Relaxed surfaces of FNa4 (Cmcm)

Miller indices refer to the conventional cell with roughly a = 4.4 Å, b = 58.0 Å, c = 4.4 Å. A slab's termination, or an adsorbate's site, needn't be the most stable one. Unless it was free, the lattice is the bulk crystal's, which may come from another functional.

A (010) slab (4 F and 16 Na atoms), relaxed in r2SCAN with the first 9 atoms held:
20
Lattice="4.4332 0 0 0 4.4689 0 0 0 41.8013" pbc="T T F"
Na 2.217 3.352 13.282
Na 0 1.117 15.301
Na 2.217 3.352 17.283
Na 0 1.117 19.243
Na 2.217 3.352 21.225
Na 0 1.117 23.244
Na 2.217 3.352 25.228
Na 0 1.117 27.193
Na 2.217 3.352 29.116
Na 0 1.117 7.378
Na 2.217 3.352 9.348
Na 0 1.117 11.302
F 2.217 3.352 31.529
Na 2.217 1.117 31.744
Na 0 3.352 31.754
F 0 1.117 31.912
Na 2.217 3.352 34.019
Na 0 1.117 34.144
F 2.217 1.117 34.091
F 0 3.352 34.091
